Relaxed structures from a DFT study of Ti at the Σ5 (210)[001] symmetric tilt grain boundary in fcc Rh

They can include metastable forms and reference structures, such as a clean host or a free molecule. Learned potentials proposed many of the starting structures, and made any amorphous part.

A periodic cell (Rh149Ti), relaxed in r2SCAN with the first 25 atoms held:
150
Lattice="9.5015 -4.2492 0 0 8.4984 0 0 0 26.248" pbc="T T T"
Rh 6.651 -1.635 1.146
Rh 0.95 2.614 1.146
Rh 4.751 2.614 1.146
Rh 8.551 2.614 1.146
Rh 2.85 6.863 1.146
Rh 8.551 -3.368 1.787
Rh 2.85 0.881 1.787
Rh 6.651 0.881 1.787
Rh 0.95 5.13 1.787
Rh 4.751 5.13 1.787
Rh 8.551 -3.421 24.378
Rh 2.85 0.828 24.378
Rh 6.651 0.828 24.378
Rh 0.95 5.077 24.378
Rh 4.751 5.077 24.378
Rh 6.651 -1.704 25.025
Rh 0.95 2.545 25.025
Rh 4.751 2.545 25.025
Rh 8.551 2.545 25.025
Rh 2.85 6.794 25.025
Rh 0.95 0.021 26.214
Rh 4.751 0.021 26.214
Rh 8.551 0.021 26.214
Rh 2.85 4.27 26.214
Rh 6.651 4.27 26.214
Rh 4.751 -0.814 2.692
Rh 8.551 -0.815 2.693
Rh 2.851 3.435 2.692
Rh 6.651 3.434 2.694
Rh 0.95 7.683 2.694
Rh 6.651 -2.535 3.579
Rh 0.95 1.715 3.579
Rh 4.75 1.714 3.579
Rh 8.551 1.714 3.581
Rh 2.85 5.964 3.579
Rh 2.85 0.032 4.378
Rh 6.65 0.032 4.378
Rh 0.95 4.281 4.378
Rh 4.75 4.281 4.378
Rh 8.551 4.282 4.378
Rh 4.751 -1.67 5.247
Rh 8.551 -1.669 5.247
Rh 2.849 2.579 5.247
Rh 6.65 2.578 5.249
Rh 0.949 6.827 5.249
Rh 0.951 0.886 6.127
Rh 4.751 0.886 6.127
Rh 8.551 0.885 6.129
Rh 2.851 5.135 6.128
Rh 6.651 5.135 6.127
Rh 2.851 -0.802 6.911
Rh 6.652 -0.802 6.915
Rh 0.949 3.447 6.915
Rh 4.749 3.448 6.911
Rh 8.551 3.448 6.913
Rh 8.552 -2.497 7.796
Rh 2.851 1.751 7.796
Rh 6.652 1.751 7.799
Rh 0.95 6 7.799
Rh 4.751 6 7.796
Rh 4.753 0.049 8.664
Rh 0.949 0.05 8.665
Rh 8.552 0.05 8.674
Rh 2.848 4.299 8.664
Rh 6.652 4.3 8.665
Rh 6.653 -1.63 9.462
Rh 0.948 2.619 9.461
Rh 4.753 2.616 9.456
Rh 8.551 2.615 9.462
Rh 2.849 6.865 9.457
Rh 8.551 -3.354 10.348
Rh 2.846 0.889 10.349
Rh 4.754 5.138 10.349
Rh 6.649 0.892 10.361
Rh 0.951 5.141 10.362
Rh 4.758 -0.809 11.247
Rh 2.843 3.441 11.246
Rh 8.551 -0.802 11.296
Rh 6.651 3.438 11.258
Rh 0.95 7.688 11.259
Rh 6.653 -2.53 11.897
Rh 0.948 1.719 11.897
Rh 4.735 1.735 11.9
Rh 8.551 1.742 11.912
Rh 2.866 5.984 11.901
Rh 2.873 -0.028 13.069
Rh 6.622 -0.029 13.123
Rh 0.982 4.221 13.123
Rh 4.73 4.219 13.07
Rh 8.552 4.315 13.082
Rh 6.625 -2.614 14.274
Rh 0.975 1.635 14.274
Rh 4.747 1.629 14.275
Rh 8.551 1.637 14.269
Rh 2.853 5.877 14.275
Ti 8.552 -0.886 14.746
Rh 4.748 -0.886 14.919
Rh 2.854 3.363 14.92
Rh 6.648 3.366 14.901
Rh 0.955 7.614 14.902
Rh 8.551 -3.431 15.809
Rh 2.855 0.815 15.831
Rh 6.67 0.785 15.798
Rh 0.931 5.034 15.799
Rh 4.745 5.064 15.832
Rh 6.663 -1.715 16.699
Rh 0.937 2.535 16.699
Rh 4.743 2.546 16.706
Rh 8.551 2.505 16.695
Rh 2.858 6.795 16.706
Rh 0.947 -0.036 17.492
Rh 4.757 -0.035 17.505
Rh 8.551 -0.044 17.481
Rh 2.844 4.214 17.505
Rh 6.655 4.213 17.493
Rh 8.551 -2.576 18.362
Rh 2.86 1.667 18.384
Rh 6.653 1.663 18.364
Rh 0.947 5.913 18.364
Rh 4.74 5.917 18.385
Rh 6.656 -0.88 19.244
Rh 0.945 3.369 19.244
Rh 8.551 3.365 19.248
Rh 2.848 -0.881 19.254
Rh 4.753 3.369 19.254
Rh 0.948 0.809 20.032
Rh 4.754 0.807 20.033
Rh 2.847 5.056 20.033
Rh 6.653 5.059 20.032
Rh 8.551 0.815 20.059
Rh 4.752 -1.741 20.922
Rh 8.551 -1.738 20.917
Rh 2.849 2.508 20.922
Rh 6.65 2.51 20.92
Rh 0.952 6.759 20.921
Rh 2.851 -0.037 21.79
Rh 6.648 -0.037 21.79
Rh 0.952 4.212 21.79
Rh 4.75 4.213 21.79
Rh 8.551 4.214 21.787
Rh 6.651 -2.601 22.584
Rh 0.951 1.648 22.584
Rh 4.752 1.647 22.585
Rh 8.552 1.648 22.585
Rh 2.85 5.896 22.586
Rh 4.75 -0.874 23.475
Rh 8.552 -0.876 23.476
Rh 2.852 3.375 23.475
Rh 6.651 3.376 23.474
Rh 0.951 7.625 23.475

A periodic cell (Rh149Ti), relaxed in r2SCAN with the first 25 atoms held:
150
Lattice="9.5015 -4.2492 0 0 8.4984 0 0 0 26.248" pbc="T T T"
Rh 6.651 -1.635 1.146
Rh 0.95 2.614 1.146
Rh 4.751 2.614 1.146
Rh 8.551 2.614 1.146
Rh 2.85 6.863 1.146
Rh 8.551 -3.368 1.787
Rh 2.85 0.881 1.787
Rh 6.651 0.881 1.787
Rh 0.95 5.13 1.787
Rh 4.751 5.13 1.787
Rh 8.551 -3.421 24.378
Rh 2.85 0.828 24.378
Rh 6.651 0.828 24.378
Rh 0.95 5.077 24.378
Rh 4.751 5.077 24.378
Rh 6.651 -1.704 25.025
Rh 0.95 2.545 25.025
Rh 4.751 2.545 25.025
Rh 8.551 2.545 25.025
Rh 2.85 6.794 25.025
Rh 0.95 0.021 26.214
Rh 4.751 0.021 26.214
Rh 8.551 0.021 26.214
Rh 2.85 4.27 26.214
Rh 6.651 4.27 26.214
Rh 4.751 -0.818 2.693
Rh 8.552 -0.818 2.693
Rh 2.851 3.431 2.692
Rh 6.651 3.431 2.693
Rh 0.951 7.68 2.693
Rh 6.651 -2.54 3.578
Rh 0.95 1.709 3.578
Rh 4.751 1.709 3.578
Rh 8.551 1.709 3.578
Rh 2.85 5.958 3.578
Rh 2.85 0.025 4.378
Rh 6.651 0.025 4.377
Rh 0.95 4.274 4.378
Rh 4.75 4.274 4.378
Rh 8.551 4.274 4.378
Rh 4.75 -1.679 5.248
Rh 8.551 -1.68 5.246
Rh 2.85 2.569 5.246
Rh 6.65 2.569 5.247
Rh 0.95 6.819 5.247
Rh 0.95 0.874 6.126
Rh 4.751 0.874 6.126
Rh 8.552 0.874 6.126
Rh 2.851 5.124 6.126
Rh 6.651 5.123 6.126
Rh 2.85 -0.815 6.914
Rh 6.651 -0.815 6.911
Rh 0.951 3.434 6.912
Rh 4.75 3.434 6.913
Rh 8.551 3.434 6.911
Rh 8.552 -2.513 7.794
Rh 2.851 1.736 7.794
Rh 6.652 1.736 7.795
Rh 0.949 5.986 7.796
Rh 4.752 5.986 7.796
Rh 0.949 0.032 8.664
Rh 4.753 0.032 8.664
Rh 8.551 0.032 8.664
Rh 2.85 4.284 8.663
Rh 6.652 4.282 8.665
Rh 6.655 -1.652 9.459
Rh 0.949 2.601 9.456
Rh 4.752 2.601 9.456
Rh 8.548 2.598 9.459
Rh 2.85 6.848 9.46
Rh 2.85 0.867 10.346
Rh 8.55 -3.377 10.353
Rh 6.651 0.872 10.352
Rh 0.946 5.122 10.352
Rh 4.754 5.122 10.352
Rh 4.756 -0.83 11.258
Rh 8.556 -0.83 11.256
Rh 2.851 3.416 11.251
Rh 6.646 3.42 11.256
Rh 0.945 7.669 11.258
Rh 6.648 -2.539 11.902
Rh 0.961 1.697 11.89
Rh 4.74 1.696 11.89
Rh 8.554 1.711 11.902
Rh 2.85 5.936 11.894
Rh 2.851 -0.023 13.067
Rh 6.655 -0.015 13.091
Rh 0.948 4.235 13.092
Rh 4.755 4.234 13.093
Rh 8.549 4.233 13.091
Rh 6.678 -2.628 14.272
Rh 8.523 1.622 14.272
Rh 0.946 1.655 14.268
Rh 4.754 1.657 14.268
Rh 2.85 5.946 14.261
Rh 4.754 -0.856 14.912
Rh 8.546 -0.875 14.925
Rh 2.85 3.388 14.905
Rh 6.657 3.374 14.926
Rh 0.948 7.643 14.913
Ti 2.851 0.806 15.743
Rh 8.573 -3.426 15.821
Rh 6.629 0.824 15.822
Rh 0.953 5.078 15.81
Rh 4.747 5.077 15.811
Rh 6.652 -1.701 16.701
Rh 0.966 2.542 16.697
Rh 4.734 2.542 16.698
Rh 8.551 2.549 16.701
Rh 2.85 6.815 16.692
Rh 0.961 -0.015 17.496
Rh 4.74 -0.015 17.496
Rh 8.537 0 17.507
Rh 2.85 4.203 17.502
Rh 6.666 4.249 17.506
Rh 8.557 -2.563 18.37
Rh 2.851 1.679 18.353
Rh 6.645 1.686 18.37
Rh 0.954 5.932 18.363
Rh 4.747 5.933 18.364
Rh 2.85 -0.862 19.243
Rh 0.949 3.376 19.248
Rh 4.751 3.376 19.248
Rh 6.662 -0.876 19.261
Rh 8.54 3.374 19.261
Rh 0.951 0.819 20.034
Rh 4.75 0.819 20.034
Rh 8.552 0.82 20.04
Rh 2.851 5.066 20.03
Rh 6.651 5.069 20.04
Rh 4.75 -1.732 20.915
Rh 8.553 -1.734 20.917
Rh 2.85 2.522 20.94
Rh 6.65 2.516 20.917
Rh 0.952 6.767 20.915
Rh 2.85 -0.027 21.785
Rh 6.651 -0.032 21.793
Rh 0.949 4.219 21.787
Rh 4.752 4.219 21.788
Rh 8.551 4.217 21.792
Rh 6.65 -2.597 22.586
Rh 0.946 1.652 22.585
Rh 4.756 1.652 22.585
Rh 8.553 1.653 22.587
Rh 2.851 5.903 22.582
Rh 4.751 -0.87 23.474
Rh 8.553 -0.871 23.475
Rh 2.851 3.377 23.471
Rh 6.65 3.378 23.474
Rh 0.95 7.628 23.473

A periodic cell (Rh149Ti), relaxed in r2SCAN with the first 25 atoms held:
150
Lattice="9.5015 -4.2492 0 0 8.4984 0 0 0 26.248" pbc="T T T"
Rh 6.651 -1.635 1.146
Rh 0.95 2.614 1.146
Rh 4.751 2.614 1.146
Rh 8.551 2.614 1.146
Rh 2.85 6.863 1.146
Rh 8.551 -3.368 1.787
Rh 2.85 0.881 1.787
Rh 6.651 0.881 1.787
Rh 0.95 5.13 1.787
Rh 4.751 5.13 1.787
Rh 8.551 -3.421 24.378
Rh 2.85 0.828 24.378
Rh 6.651 0.828 24.378
Rh 0.95 5.077 24.378
Rh 4.751 5.077 24.378
Rh 6.651 -1.704 25.025
Rh 0.95 2.545 25.025
Rh 4.751 2.545 25.025
Rh 8.551 2.545 25.025
Rh 2.85 6.794 25.025
Rh 0.95 0.021 26.214
Rh 4.751 0.021 26.214
Rh 8.551 0.021 26.214
Rh 2.85 4.27 26.214
Rh 6.651 4.27 26.214
Rh 4.75 -0.821 2.692
Rh 8.552 -0.823 2.692
Rh 2.851 3.429 2.692
Rh 6.651 3.429 2.693
Rh 0.951 7.678 2.692
Rh 6.651 -2.544 3.579
Rh 0.95 1.705 3.579
Rh 4.751 1.704 3.577
Rh 8.551 1.704 3.577
Rh 2.849 5.954 3.577
Rh 2.851 0.019 4.377
Rh 6.648 0.019 4.377
Rh 0.952 4.268 4.377
Rh 4.75 4.268 4.377
Rh 8.551 4.269 4.38
Rh 4.751 -1.689 5.245
Rh 8.551 -1.685 5.25
Rh 2.849 2.561 5.245
Rh 6.649 2.562 5.247
Rh 0.951 6.811 5.246
Rh 0.948 0.864 6.13
Rh 4.754 0.861 6.13
Rh 8.552 0.869 6.103
Rh 2.847 5.111 6.13
Rh 6.653 5.113 6.13
Rh 2.847 -0.829 6.91
Rh 6.656 -0.828 6.92
Rh 0.944 3.421 6.92
Rh 4.753 3.42 6.911
Rh 8.551 3.417 6.916
Rh 8.552 -2.527 7.803
Rh 2.861 1.716 7.781
Rh 6.654 1.712 7.801
Rh 0.948 5.962 7.802
Rh 4.74 5.965 7.781
Rh 0.947 0.011 8.671
Rh 4.757 0.013 8.661
Rh 8.552 0.003 8.684
Rh 2.844 4.262 8.66
Rh 6.654 4.261 8.671
Rh 6.663 -1.667 9.465
Rh 0.938 2.582 9.465
Rh 4.743 2.593 9.458
Rh 8.551 2.55 9.467
Rh 2.859 6.842 9.458
Rh 2.855 0.858 10.333
Rh 4.746 5.108 10.332
Rh 8.551 -3.388 10.354
Rh 6.669 0.829 10.369
Rh 0.932 5.079 10.368
Rh 4.748 -0.847 11.247
Rh 2.853 3.402 11.246
Rh 6.647 3.405 11.26
Rh 0.954 7.654 11.26
Ti 8.552 -0.85 11.407
Rh 6.628 -2.567 11.895
Rh 0.972 1.682 11.894
Rh 4.746 1.675 11.893
Rh 8.552 1.689 11.899
Rh 2.855 5.924 11.893
Rh 2.871 -0.034 13.107
Rh 6.622 -0.021 13.052
Rh 0.981 4.227 13.051
Rh 4.731 4.214 13.107
Rh 8.553 4.312 13.087
Rh 6.65 -2.577 14.272
Rh 0.95 1.673 14.272
Rh 4.734 1.689 14.27
Rh 8.551 1.688 14.26
Rh 2.866 5.939 14.269
Rh 4.759 -0.847 14.918
Rh 8.552 -0.843 14.868
Rh 2.843 3.402 14.917
Rh 6.654 3.399 14.906
Rh 0.949 7.648 14.906
Rh 8.551 -3.397 15.816
Rh 2.846 0.846 15.817
Rh 6.648 0.848 15.806
Rh 0.952 5.097 15.805
Rh 4.754 5.095 15.817
Rh 6.653 -1.677 16.703
Rh 0.948 2.572 16.703
Rh 4.752 2.57 16.709
Rh 8.551 2.568 16.702
Rh 2.849 6.818 16.709
Rh 0.949 0.002 17.5
Rh 4.753 0.001 17.501
Rh 8.552 0.002 17.491
Rh 2.849 4.251 17.501
Rh 6.652 4.252 17.5
Rh 8.551 -2.547 18.37
Rh 2.85 1.701 18.37
Rh 6.651 1.702 18.368
Rh 0.949 5.951 18.368
Rh 4.75 5.951 18.37
Rh 2.851 -0.854 19.254
Rh 6.651 -0.854 19.25
Rh 0.949 3.395 19.25
Rh 4.75 3.395 19.254
Rh 8.551 3.395 19.252
Rh 0.951 0.831 20.036
Rh 4.751 0.831 20.036
Rh 8.551 0.831 20.034
Rh 2.851 5.081 20.036
Rh 6.651 5.08 20.036
Rh 4.751 -1.723 20.921
Rh 8.552 -1.722 20.92
Rh 2.85 2.526 20.921
Rh 6.651 2.525 20.918
Rh 0.95 6.774 20.918
Rh 2.85 -0.024 21.79
Rh 6.651 -0.024 21.789
Rh 0.95 4.225 21.789
Rh 4.751 4.225 21.79
Rh 8.551 4.226 21.789
Rh 6.651 -2.592 22.584
Rh 0.951 1.657 22.584
Rh 4.751 1.657 22.584
Rh 8.552 1.657 22.582
Rh 2.851 5.907 22.584
Rh 4.751 -0.868 23.475
Rh 8.552 -0.868 23.475
Rh 2.851 3.381 23.475
Rh 6.651 3.38 23.473
Rh 0.95 7.63 23.474

A periodic cell (Rh149Ti), relaxed in r2SCAN with the first 25 atoms held:
150
Lattice="9.5015 -4.2492 0 0 8.4984 0 0 0 26.248" pbc="T T T"
Rh 6.651 -1.635 1.146
Rh 0.95 2.614 1.146
Rh 4.751 2.614 1.146
Rh 8.551 2.614 1.146
Rh 2.85 6.863 1.146
Rh 8.551 -3.368 1.787
Rh 2.85 0.881 1.787
Rh 6.651 0.881 1.787
Rh 0.95 5.13 1.787
Rh 4.751 5.13 1.787
Rh 8.551 -3.421 24.378
Rh 2.85 0.828 24.378
Rh 6.651 0.828 24.378
Rh 0.95 5.077 24.378
Rh 4.751 5.077 24.378
Rh 6.651 -1.704 25.025
Rh 0.95 2.545 25.025
Rh 4.751 2.545 25.025
Rh 8.551 2.545 25.025
Rh 2.85 6.794 25.025
Rh 0.95 0.021 26.214
Rh 4.751 0.021 26.214
Rh 8.551 0.021 26.214
Rh 2.85 4.27 26.214
Rh 6.651 4.27 26.214
Rh 4.751 -0.817 2.694
Rh 8.553 -0.817 2.692
Rh 2.851 3.43 2.696
Rh 6.65 3.432 2.692
Rh 0.95 7.681 2.694
Rh 6.65 -2.54 3.576
Rh 0.945 1.709 3.577
Rh 4.755 1.709 3.577
Rh 8.552 1.709 3.576
Rh 2.85 5.96 3.58
Rh 2.85 0.029 4.382
Rh 6.651 0.023 4.375
Rh 0.948 4.275 4.38
Rh 4.752 4.275 4.379
Rh 8.55 4.273 4.375
Rh 2.849 2.576 5.227
Rh 4.748 -1.679 5.253
Rh 8.552 -1.681 5.251
Rh 6.649 2.568 5.251
Rh 0.95 6.819 5.252
Rh 0.951 0.873 6.129
Rh 4.75 0.873 6.129
Rh 8.552 0.875 6.123
Rh 2.85 5.12 6.133
Rh 6.651 5.123 6.123
Rh 2.85 -0.81 6.922
Rh 6.662 -0.824 6.903
Rh 0.949 3.428 6.917
Rh 4.75 3.429 6.917
Rh 8.54 3.426 6.904
Rh 8.557 -2.514 7.797
Rh 2.851 1.729 7.813
Rh 6.645 1.736 7.796
Rh 0.954 5.982 7.803
Rh 4.748 5.982 7.802
Rh 0.961 0.034 8.67
Rh 4.739 0.033 8.669
Rh 8.537 0.048 8.658
Rh 2.85 4.253 8.663
Rh 6.665 4.297 8.658
Rh 6.652 -1.653 9.463
Rh 0.967 2.589 9.467
Rh 4.734 2.589 9.467
Rh 8.551 2.596 9.463
Rh 2.85 6.862 9.473
Rh 8.572 -3.382 10.343
Rh 6.629 0.867 10.343
Ti 2.851 0.855 10.425
Rh 0.952 5.122 10.355
Rh 4.748 5.122 10.355
Rh 8.546 -0.834 11.239
Rh 6.656 3.415 11.239
Rh 4.753 -0.815 11.252
Rh 2.85 3.429 11.258
Rh 0.947 7.683 11.251
Rh 6.681 -2.579 11.896
Rh 0.944 1.701 11.902
Rh 4.758 1.703 11.902
Rh 8.521 1.67 11.896
Rh 2.851 5.995 11.908
Rh 2.851 -0.021 13.106
Rh 6.657 -0.014 13.083
Rh 0.945 4.238 13.083
Rh 4.757 4.238 13.083
Rh 8.547 4.234 13.083
Rh 6.647 -2.587 14.268
Rh 0.957 1.649 14.279
Rh 4.741 1.649 14.279
Rh 8.552 1.663 14.268
Rh 2.849 5.888 14.273
Rh 4.755 -0.87 14.904
Rh 8.556 -0.869 14.909
Rh 2.85 3.375 14.913
Rh 6.646 3.38 14.909
Rh 0.946 7.628 14.904
Rh 8.55 -3.42 15.814
Rh 2.849 0.824 15.818
Rh 6.65 0.829 15.814
Rh 0.946 5.078 15.813
Rh 4.753 5.078 15.813
Rh 6.653 -1.698 16.705
Rh 0.948 2.554 16.708
Rh 4.751 2.554 16.708
Rh 8.548 2.551 16.705
Rh 2.849 6.801 16.702
Rh 0.949 -0.016 17.5
Rh 4.752 -0.016 17.5
Rh 8.551 -0.015 17.501
Rh 2.85 4.235 17.501
Rh 6.651 4.234 17.501
Rh 8.551 -2.562 18.372
Rh 2.85 1.687 18.372
Rh 6.65 1.687 18.371
Rh 0.949 5.937 18.37
Rh 4.751 5.937 18.37
Rh 2.85 -0.867 19.25
Rh 6.651 -0.867 19.253
Rh 0.95 3.382 19.252
Rh 4.749 3.382 19.252
Rh 8.55 3.382 19.254
Rh 0.95 0.82 20.036
Rh 4.751 0.82 20.036
Rh 8.552 0.82 20.037
Rh 2.85 5.07 20.036
Rh 6.65 5.069 20.037
Rh 4.751 -1.732 20.92
Rh 8.552 -1.733 20.921
Rh 2.85 2.517 20.921
Rh 6.65 2.517 20.921
Rh 0.95 6.766 20.92
Rh 2.85 -0.031 21.79
Rh 6.651 -0.031 21.79
Rh 0.95 4.219 21.79
Rh 4.75 4.219 21.789
Rh 8.551 4.218 21.79
Rh 6.651 -2.597 22.585
Rh 0.95 1.652 22.584
Rh 4.751 1.652 22.584
Rh 8.551 1.653 22.585
Rh 2.851 5.901 22.584
Rh 4.751 -0.872 23.475
Rh 8.552 -0.871 23.474
Rh 2.851 3.378 23.475
Rh 6.651 3.378 23.474
Rh 0.95 7.627 23.474

A periodic cell (Rh149Ti), relaxed in r2SCAN with the first 25 atoms held:
150
Lattice="9.5015 -4.2492 0 0 8.4984 0 0 0 26.248" pbc="T T T"
Rh 6.651 -1.635 1.146
Rh 0.95 2.614 1.146
Rh 4.751 2.614 1.146
Rh 8.551 2.614 1.146
Rh 2.85 6.863 1.146
Rh 8.551 -3.368 1.787
Rh 2.85 0.881 1.787
Rh 6.651 0.881 1.787
Rh 0.95 5.13 1.787
Rh 4.751 5.13 1.787
Rh 8.551 -3.421 24.378
Rh 2.85 0.828 24.378
Rh 6.651 0.828 24.378
Rh 0.95 5.077 24.378
Rh 4.751 5.077 24.378
Rh 6.651 -1.704 25.025
Rh 0.95 2.545 25.025
Rh 4.751 2.545 25.025
Rh 8.551 2.545 25.025
Rh 2.85 6.794 25.025
Rh 0.95 0.021 26.214
Rh 4.751 0.021 26.214
Rh 8.551 0.021 26.214
Rh 2.85 4.27 26.214
Rh 6.651 4.27 26.214
Rh 4.75 -0.82 2.694
Rh 8.552 -0.82 2.696
Rh 2.85 3.429 2.696
Rh 6.652 3.429 2.694
Rh 0.95 7.677 2.696
Rh 6.651 -2.542 3.579
Rh 0.95 1.705 3.579
Rh 4.75 1.707 3.579
Rh 8.552 1.705 3.58
Rh 2.849 5.954 3.58
Rh 2.85 0.021 4.38
Rh 6.65 0.021 4.379
Rh 0.95 4.268 4.387
Rh 4.75 4.27 4.379
Rh 8.551 4.27 4.38
Rh 4.749 -1.685 5.249
Rh 8.55 -1.686 5.25
Rh 2.849 2.564 5.25
Rh 6.65 2.564 5.249
Rh 0.949 6.813 5.251
Rh 0.95 0.868 6.13
Rh 4.75 0.868 6.127
Rh 8.552 0.867 6.131
Rh 2.85 5.116 6.131
Rh 6.651 5.117 6.127
Rh 2.849 -0.822 6.916
Rh 6.649 -0.821 6.916
Rh 0.949 3.425 6.926
Rh 4.751 3.428 6.916
Rh 8.552 3.427 6.916
Rh 8.55 -2.521 7.802
Rh 2.851 1.728 7.801
Rh 6.652 1.728 7.796
Rh 0.95 5.979 7.8
Rh 4.75 5.977 7.796
Rh 0.949 0.028 8.674
Rh 4.749 0.023 8.661
Rh 8.55 0.023 8.675
Rh 2.85 4.272 8.674
Rh 6.652 4.273 8.661
Rh 6.652 -1.66 9.462
Rh 0.95 2.594 9.459
Rh 4.748 2.589 9.462
Rh 8.554 2.59 9.464
Rh 2.846 6.839 9.464
Rh 6.648 0.863 10.345
Rh 4.752 5.113 10.345
Rh 8.543 -3.391 10.361
Rh 2.857 0.858 10.361
Rh 0.949 5.103 10.361
Rh 4.755 -0.839 11.246
Rh 6.644 3.41 11.246
Rh 8.553 -0.844 11.274
Rh 2.848 3.405 11.273
Rh 0.949 7.655 11.268
Rh 6.644 -2.556 11.897
Rh 0.95 1.659 11.94
Rh 4.756 1.694 11.897
Rh 8.54 1.686 11.898
Rh 2.86 5.935 11.898
Rh 2.869 -0.035 13.093
Rh 6.642 -0.016 13.083
Rh 0.95 4.246 13.095
Rh 4.761 4.233 13.084
Rh 8.532 4.213 13.092
Ti 0.949 1.728 14.245
Rh 6.654 -2.586 14.264
Rh 4.744 1.663 14.264
Rh 8.539 1.666 14.273
Rh 2.86 5.914 14.272
Rh 4.757 -0.853 14.918
Rh 8.545 -0.862 14.893
Rh 2.856 3.388 14.893
Rh 6.645 3.396 14.918
Rh 0.95 7.638 14.897
Rh 8.573 -3.412 15.765
Rh 2.826 0.837 15.765
Rh 6.631 0.864 15.83
Rh 0.949 5.053 15.809
Rh 4.769 5.113 15.829
Rh 6.659 -1.696 16.697
Rh 0.949 2.553 16.68
Rh 4.741 2.554 16.697
Rh 8.552 2.564 16.698
Rh 2.848 6.813 16.698
Rh 0.95 -0.001 17.476
Rh 4.767 -0.016 17.523
Rh 8.546 -0.013 17.493
Rh 2.855 4.236 17.493
Rh 6.633 4.233 17.523
Rh 8.554 -2.56 18.359
Rh 2.846 1.69 18.358
Rh 6.652 1.695 18.376
Rh 0.95 5.942 18.362
Rh 4.748 5.944 18.376
Rh 2.847 -0.858 19.246
Rh 6.651 -0.863 19.244
Rh 4.748 3.386 19.245
Rh 8.554 3.391 19.246
Rh 0.949 3.393 19.261
Rh 0.95 0.83 20.027
Rh 4.748 0.825 20.04
Rh 8.55 0.826 20.032
Rh 2.851 5.074 20.032
Rh 6.652 5.074 20.04
Rh 4.749 -1.727 20.921
Rh 8.546 -1.728 20.915
Rh 2.855 2.521 20.915
Rh 6.652 2.522 20.921
Rh 0.95 6.772 20.916
Rh 2.85 -0.025 21.786
Rh 6.651 -0.027 21.789
Rh 0.95 4.22 21.782
Rh 4.749 4.222 21.789
Rh 8.551 4.224 21.786
Rh 6.65 -2.594 22.585
Rh 0.95 1.653 22.585
Rh 4.752 1.656 22.585
Rh 8.553 1.656 22.584
Rh 2.849 5.905 22.584
Rh 4.751 -0.869 23.475
Rh 8.552 -0.87 23.471
Rh 2.851 3.379 23.472
Rh 6.651 3.381 23.475
Rh 0.95 7.628 23.473
